Relaxed structures: Fd-3m TiW(100) [bcc (100)] on Fm-3m KBr(100)

1 cell of TiW(100) on 1 of KBr(100), with [01-1] along [011]; the film is strained by +3.2% and +3.2% in the plane and −4.0% along its normal. The learned potential PET-MAD placed the film on the substrate, for up to three pairs of terminations. DFT then relaxed up to 6 Å on each side of the interface, with the rest of the substrate held and the rest of the film rigid, and the same atoms of each slab alone.

The interface (6 Br, 6 K, 8 Ti and 8 W atoms), relaxed in r2SCAN+rVV10:
28
Lattice="4.6282 0 0 0 4.6282 0 0 0 43.2" pbc="T T F"
K 2.315 2.314 6.612
Br 0 4.626 6.596
K 0.012 0.008 9.866
Br 2.309 2.313 9.877
Br 0 0 13.147
K 2.314 2.314 13.147
K 0 0 16.419
Br 2.314 2.314 16.419
K 2.329 2.311 19.71
Br 0.015 4.625 19.709
Br 2.357 2.315 23.031
K 0.04 4.627 22.971
Ti 2.375 2.323 25.84
W 0.068 0.012 26.248
Ti 0.065 2.326 27.348
W 2.381 0.011 27.438
Ti 0.068 0.012 28.929
W 2.381 2.326 28.961
Ti 2.383 0.013 30.499
W 0.068 2.327 30.488
W 0.069 0.013 31.994
Ti 2.383 2.327 31.994
W 2.382 0.012 33.511
Ti 0.069 2.325 33.54
Ti 0.069 0.009 35.101
W 2.384 2.325 35.08
W 0.075 2.321 36.36
Ti 2.377 0.018 36.572

The slab of Fm-3m KBr(100) alone (6 Br and 6 K atoms), relaxed in r2SCAN+rVV10:
12
Lattice="4.6282 0 0 0 4.6282 0 0 0 30.24" pbc="T T F"
Br 0 4.626 6.934
K 2.315 2.314 6.951
K 0.012 0.008 10.205
Br 2.309 2.313 10.215
Br 0 0 13.485
K 2.314 2.314 13.485
K 0 0 16.758
Br 2.314 2.314 16.758
Br 0.012 0.013 20.027
K 2.335 2.331 20.04
Br 2.322 2.303 23.306
K 0.011 4.617 23.291

The strained slab of Fd-3m TiW(100) [bcc (100)] alone (8 Ti and 8 W atoms), relaxed in r2SCAN+rVV10:
16
Lattice="4.6282 0 0 0 4.6282 0 0 0 24" pbc="T T F"
Ti 2.4 2.335 6.695
W 0.082 0.021 6.956
Ti 0.084 2.335 8.107
W 2.397 0.021 8.191
Ti 0.083 0.021 9.681
W 2.397 2.335 9.71
W 0.083 2.336 11.248
Ti 2.397 0.022 11.264
W 0.083 0.021 12.755
Ti 2.397 2.335 12.755
W 2.396 0.02 14.273
Ti 0.082 2.334 14.302
W 2.397 2.334 15.842
Ti 0.083 0.018 15.863
W 0.089 2.329 17.122
Ti 2.391 0.026 17.334
